Relaxed crystal structures

SnTe (Fm-3m), no spin, relaxed in r2SCAN+rVV10:
{"group": "Fm-3m", "cell": {"a": 6.328}, "sites": [["Sn", "4a", 0, 0, 0], ["Te", "4b", 0.5, 0.5, 0.5]]}

LiSn32Te32 (P-43m), no spin, relaxed in r2SCAN+rVV10:
{"group": "P-43m", "cell": {"a": 12.701}, "sites": [["Li", "1a", 0, 0, 0], ["Te", "4e", 0.1277, 0.1277, 0.1277], ["Sn", "4e", 0.3752, 0.3752, 0.3752], ["Te", "4e", 0.6248, 0.6248, 0.6248], ["Sn", "4e", 0.8625, 0.8625, 0.8625], ["Sn", "12i", 0.1251, 0.1251, 0.3713], ["Te", "12i", 0.1257, 0.1257, 0.6244], ["Te", "12i", 0.3746, 0.3746, 0.1249], ["Sn", "12i", 0.3764, 0.3764, 0.8745]]}
